Relaxed structures: amorphous Fe39Ni28B27Co6

A learned potential made each cell by melting and quenching, and DFT then relaxed it at 0 K.

A cell of the glass, with its volume free (B26Co6Fe38Ni27), relaxed in r2SCAN:
97
Lattice="9.8125 0 0 0 9.8125 0 0 0 9.8125" pbc="T T T"
B 4.728 5.676 0.037
Ni 1.061 8.053 0.081
Fe 4.554 0.189 0.214
Ni 2.821 4.969 0.175
B 4.27 2.129 0.327
Ni 0.525 5.143 0.685
Ni 8.425 8.462 0.821
Fe 6.238 2.171 0.881
Fe 0.789 2.664 0.851
Ni 8.44 1.073 0.985
Ni 8.358 3.517 0.958
Fe 6.33 7.022 1.022
Fe 6.311 4.685 1.072
B 4.823 8.295 1.208
Ni 2.626 1.267 1.341
Ni 8.32 6.022 1.326
Fe 4.282 3.681 1.599
Fe 6.483 9.456 1.731
Fe 1.929 6.65 1.841
B 0.017 7.457 1.819
Ni 3.07 8.692 2.008
Ni 0.448 9.553 1.991
Fe 4.23 6.183 2.13
B 0.012 4.066 2.417
Co 2.033 4.325 2.54
Fe 4.769 1.176 2.633
B 8.335 0.115 2.74
B 8.062 4.422 2.713
B 7.012 1.344 2.802
Fe 8.969 2.301 3.024
B 3.211 2.749 2.962
B 2.006 0.15 3.051
Ni 6.458 3.21 3.15
Fe 8.057 7.834 3.185
Fe 5.292 8.117 3.231
Fe 6.496 5.827 3.308
Fe 9.661 5.94 3.302
Co 1.494 1.931 3.548
Fe 1.19 7.97 3.849
Ni 4.368 4.309 4.03
B 3.348 7.815 3.978
Ni 6.851 9.684 4.243
Ni 9.592 0.172 4.282
Fe 2.467 5.858 4.294
B 4.542 6.497 4.379
Ni 0.541 3.981 4.547
B 2.517 3.593 4.587
Ni 3.719 1.921 4.66
B 8.178 6.423 4.745
Ni 7.854 4.404 4.75
Fe 7.722 1.948 5.018
B 0.044 2.038 4.987
Fe 2.271 0.033 5.084
B 5.944 3.436 5.102
Ni 6.386 7.344 5.195
Ni 4.523 9.247 5.217
Fe 0.359 6.474 5.66
Co 8.527 8.229 5.681
B 0.696 8.727 5.773
Fe 5.604 1.472 5.944
Fe 5.438 5.316 6.028
Co 1.729 2.337 6.206
Fe 2.69 7.511 6.222
Fe 2.052 4.803 6.41
Ni 9.448 0.731 6.601
B 3.489 1.224 6.563
Fe 9.198 3.225 6.63
Fe 4.173 3.311 6.598
Ni 8.016 5.834 6.677
Ni 6.663 9.386 6.712
B 7.532 1.428 7.025
Fe 6.805 3.529 7.055
Ni 5.043 7.502 7.096
B 0.074 5.107 7.18
B 7.122 7.502 7.323
Fe 1.846 9.754 7.428
Ni 0.256 8.098 7.577
Fe 4.109 9.477 7.733
Co 3.817 5.711 7.831
B 0.703 1.811 7.956
B 2.902 3.965 8.172
Fe 5.767 1.624 8.329
Fe 1.377 6.208 8.369
Co 0.994 3.706 8.475
Ni 6.276 5.783 8.488
Fe 8.305 9.516 8.474
Fe 2.873 1.887 8.612
Fe 8.504 2.17 8.694
Fe 8.584 4.705 8.769
Ni 8.385 7.026 8.825
Fe 4.818 3.756 8.971
Fe 6.125 8.457 9.006
B 6.873 3.521 9.176
Fe 3.572 7.572 9.395
Ni 0.679 0.584 9.48
B 2.529 9.563 9.591
B 6.83 0.466 9.722

A cell of the glass, with its volume free (B28Co6Fe40Ni29), relaxed in r2SCAN:
103
Lattice="9.9749 0 0 0 9.9749 0 0 0 9.9749" pbc="T T T"
Ni 7.018 2.007 0.043
B 8.873 1.23 0.078
Fe 7.039 9.363 0.209
B 3.356 8.349 0.302
B 9.14 9.47 0.285
Fe 2.543 0.452 0.449
B 2.875 4.003 0.421
Fe 1.04 8.483 0.52
Ni 4.523 1.96 0.625
B 5.769 3.709 0.557
Fe 7.853 4.52 0.584
Ni 9.524 6.43 0.737
B 1.657 6.491 0.669
Ni 5.177 7.735 0.88
Ni 9.146 2.746 1.337
Co 3.862 5.634 1.28
B 5.898 0.752 1.393
Fe 1.533 2.879 1.508
Fe 0.464 0.692 1.552
B 9.689 4.627 1.749
Fe 7.292 6.889 1.7
Fe 8.031 0.696 1.971
Fe 4.094 9.575 2.132
B 0.861 7.265 2.199
Fe 2.936 7.54 2.158
Fe 9.117 8.51 2.198
Fe 6.623 2.788 2.264
Fe 3.915 3.552 2.299
Fe 1.699 5.182 2.308
Fe 5.966 5.023 2.465
B 8.197 4.342 2.679
Fe 6.433 9.099 2.676
Co 2.617 1.455 2.89
Ni 5.001 1.451 3.242
B 8.462 2.342 3.224
Ni 9.389 6.094 3.184
Fe 1.626 9.253 3.247
Fe 5.097 7.267 3.307
B 2.044 3.416 3.532
Ni 0.009 3.616 3.614
B 7.523 5.691 3.688
B 8.142 9.416 3.79
Co 9.66 0.664 3.977
B 5.425 3.62 4.042
Fe 3.754 5.436 3.989
Ni 1.59 6.879 4.052
B 3.571 8.448 4.126
Ni 7.223 1.169 4.318
Fe 7.346 7.614 4.447
Fe 7.435 3.705 4.519
Ni 3.631 3.116 4.695
Fe 9.726 8.219 4.753
Co 3.285 0.478 4.896
B 8.961 2.288 4.936
Ni 5.531 9.347 4.9
Ni 5.985 5.601 4.962
Ni 1.4 2.162 5.122
Ni 1.677 4.643 5.102
B 1.105 0.043 5.325
Ni 8.527 5.821 5.522
Fe 5.285 1.759 5.579
B 2.623 6.4 5.618
Ni 2.309 8.436 5.819
Fe 4.611 7.33 5.896
Fe 8.051 9.521 5.894
Co 9.549 3.692 6.227
Ni 0.695 6.507 6.342
Ni 5.587 3.885 6.504
B 7.62 4.381 6.528
Fe 9.683 1.146 6.571
Ni 7.518 2.273 6.604
B 8.637 7.498 6.627
B 6.4 0.483 6.694
Ni 3.543 5.118 6.746
Fe 3.306 2.627 6.972
Ni 2.021 0.671 7.091
Ni 0.205 8.809 7.129
Fe 4.327 9.79 7.055
B 1.074 2.517 7.193
B 2.62 6.967 7.287
Co 6.8 6.177 7.436
Fe 6.476 8.534 7.397
Ni 1.413 4.405 7.582
B 5.06 5.289 7.94
Ni 5.582 1.689 8.1
Fe 9.021 5.332 8.078
Fe 8.061 0.44 8.239
Fe 4.572 7.411 8.411
Fe 2.497 8.746 8.446
Fe 6.914 3.863 8.495
Fe 0.879 6.84 8.645
B 3.676 1.237 8.66
Fe 9.319 2.818 8.655
Fe 8.59 7.933 8.788
Ni 0.468 0.463 8.969
Ni 4.34 3.731 8.967
Fe 2.084 2.488 9.133
Fe 2.962 5.735 9.105
B 6.555 7.502 9.347
B 7.736 6.197 9.503
Ni 4.747 9.719 9.533
Ni 5.771 5.628 9.782
Fe 0.749 4.534 9.889

A cell of the glass, with its volume free (B26Co6Fe38Ni27), relaxed in r2SCAN:
97
Lattice="9.8261 0 0 0 9.8261 0 0 0 9.8261" pbc="T T T"
Fe 5.82 3.044 0.013
B 5.503 7.98 0.027
Ni 7.785 8.804 0.047
B 9.736 2.246 0.305
Fe 0.807 4.305 0.486
Fe 1.705 8.67 0.552
Ni 4.074 1.858 0.78
Fe 8.559 5.772 0.821
B 6.7 4.801 0.861
Fe 3.767 6.885 1.034
Fe 8.153 3.334 1.095
Fe 9.552 0.418 1.232
B 2.556 5.167 1.204
B 6.257 9.005 1.27
Fe 4.271 9.263 1.353
B 9.284 7.972 1.486
Fe 6.465 6.889 1.585
Fe 4.768 4.796 1.666
Ni 0.999 6.597 1.745
Fe 6.414 1.251 1.753
Fe 2.159 0.614 2
Ni 0.671 2.617 2.154
Ni 2.946 3.301 2.238
B 5.053 2.904 2.342
B 1.409 4.662 2.485
Ni 7.823 9.015 2.512
Co 6.867 4.613 3.047
Fe 2.862 8.231 2.997
Fe 8.373 1.945 3.092
Fe 9.296 4.52 3.094
Fe 2.988 5.789 3.113
Ni 8.627 6.774 3.128
Ni 0.391 8.673 3.161
B 0.489 0.914 3.275
Fe 4.079 1.251 3.278
Co 5.53 9.08 3.341
B 1.977 1.979 3.649
Ni 5.081 6.571 3.556
B 6.827 7.518 3.58
B 7.009 0.531 3.875
Fe 6.251 2.505 4.047
B 8.933 0.195 4.09
Ni 4.433 4.036 4.175
Ni 1.003 6.413 4.239
Ni 1.768 3.986 4.378
Ni 1.955 0.068 4.617
B 3.9 9.347 4.601
B 8.283 3.243 4.652
Ni 0.316 2.137 4.937
Co 7.707 8.638 4.961
B 3.009 5.44 5.087
Fe 7.185 6.171 5.077
Ni 3.045 7.468 5.328
Fe 5.418 0.788 5.449
Fe 3.141 1.971 5.39
Ni 9.364 4.749 5.428
Ni 7.929 1.359 5.517
Fe 5.471 8.129 5.547
Co 4.95 5.806 5.829
B 5.015 2.854 5.922
Co 6.809 3.961 5.9
Fe 9.755 9.418 5.979
Ni 9.246 7.032 6.131
Ni 3.274 4.014 6.432
Fe 1.549 5.754 6.53
Fe 3.47 9.385 6.695
B 8.082 5.376 6.849
Ni 1.494 1.168 7.013
Fe 8.809 3.15 7.033
B 6.371 5.758 7.234
B 8.825 1.121 7.285
B 5.488 9.766 7.259
Fe 6.432 1.959 7.425
Co 7.524 9.394 7.402
Ni 1.515 8.004 7.492
Fe 5.134 4.092 7.703
Ni 3.642 6.212 7.696
B 9.281 8.181 7.688
Fe 3.984 1.775 7.838
Fe 1.449 3.588 7.802
Ni 5.557 7.807 7.81
Fe 9.694 5.43 8.169
B 0.066 1.994 8.334
Fe 7.715 6.945 8.261
B 2.128 9.739 8.449
Fe 7.392 4.345 8.601
Fe 0.054 9.807 8.7
Ni 3.577 8.334 8.932
B 9.25 3.521 9.021
Ni 7.932 1.539 9.235
Fe 5.654 0.266 9.256
Fe 5.604 5.889 9.338
Ni 1.955 6.185 9.271
Fe 3.365 4.088 9.384
Ni 9.767 7.448 9.465
B 3.312 0.356 9.642
Fe 1.805 1.758 9.562

A cell of the glass, with its volume free (B28Co6Fe40Ni29), relaxed in r2SCAN:
103
Lattice="10.0142 0 0 0 10.0142 0 0 0 10.0142" pbc="T T T"
B 8.61 5.567 0.047
Fe 5.38 6.735 0.176
Ni 3.517 8.622 0.291
Co 6.83 4.554 0.404
B 0.18 0.351 0.579
B 6.301 0.986 0.707
Ni 9.937 8.414 0.662
Co 8.124 0.161 0.763
Fe 9.422 3.85 0.818
Ni 2.13 0.982 0.964
Fe 7.698 7.272 0.978
B 1.898 7.84 1.084
Fe 1.84 3.4 1.151
Ni 4.474 0.656 1.333
Fe 4.482 4.331 1.294
Fe 0.618 6 1.33
B 3.567 2.435 1.505
Fe 7.43 2.533 1.49
Fe 5.653 8.461 1.697
Ni 3.481 6.793 1.836
Fe 0.056 1.856 2.004
B 2.507 5.057 2.1
Fe 8.195 5.413 2.246
B 9.153 7.461 2.435
B 1.153 0.024 2.522
Co 5.893 6.019 2.452
B 6.499 4.062 2.57
Fe 6.63 0.334 2.738
Fe 3.248 9.028 2.747
Ni 5.204 2.413 2.756
B 8.337 1.419 2.939
Ni 1.061 7.929 2.883
Ni 9.245 9.54 2.859
Fe 0.703 4.056 3.195
B 4.019 5.32 3.174
Fe 2.702 1.291 3.331
Ni 3.127 3.582 3.299
Co 8.481 3.486 3.428
B 4.769 0.557 3.546
Fe 7.45 7.967 3.698
B 5.397 8.93 3.781
Fe 2.127 5.969 3.898
Fe 9.558 6.056 3.997
Fe 4.494 7.078 4.074
B 8.073 0.352 4.312
Ni 5.441 4.298 4.327
Fe 9.853 1.512 4.396
Fe 6.881 2.251 4.543
B 2.479 7.961 4.478
Ni 1.338 9.665 4.591
Fe 7.226 5.786 4.78
Fe 4.254 2.069 5.127
Ni 1.665 2.83 5.086
Fe 3.848 9.483 5.106
B 5.797 7.932 5.241
Ni 6.452 9.879 5.314
B 8.74 7.317 5.368
Ni 3.41 4.478 5.499
Ni 0.736 7.466 5.473
B 2.47 1.008 5.598
Co 9.133 9.291 5.646
Fe 9.277 3.507 5.661
Ni 1.068 5.13 5.87
Ni 3.076 6.853 6.055
Ni 8.185 1.357 6.381
Ni 6.927 3.811 6.484
Fe 5.311 5.94 6.466
Fe 8.82 5.654 6.646
Fe 7.229 7.758 6.616
Fe 0.773 1.021 6.824
B 2.639 2.648 6.773
Fe 2.13 8.914 6.843
Ni 5.867 1.409 7.069
Fe 5.11 8.799 7.11
Fe 4.632 3.365 7.222
B 1.341 6.691 7.242
Fe 3.573 0.915 7.404
B 7.18 9.825 7.36
Ni 0.866 3.373 7.505
Ni 9.649 7.814 7.607
Fe 2.682 4.962 7.695
B 9.296 2.134 7.778
B 5.813 7.156 8.167
Ni 3.805 7.11 8.319
Fe 9.185 0.02 8.421
B 3.496 9.147 8.428
B 6.497 3.63 8.502
Ni 8.506 3.816 8.5
Ni 7.317 5.959 8.494
Ni 0.24 5.568 8.684
Fe 7.451 1.596 8.875
Co 4.911 4.908 8.854
Fe 7.386 8.469 8.948
Fe 1.524 9.849 8.969
Fe 2.919 2.679 9.059
Ni 1.575 7.493 9.129
Fe 5.497 9.929 9.151
B 9.05 7.123 9.341
B 1.198 3.999 9.355
B 3.487 0.57 9.5
Ni 0.314 2.049 9.496
Ni 5.3 2.515 9.737
Fe 2.713 5.467 10.002
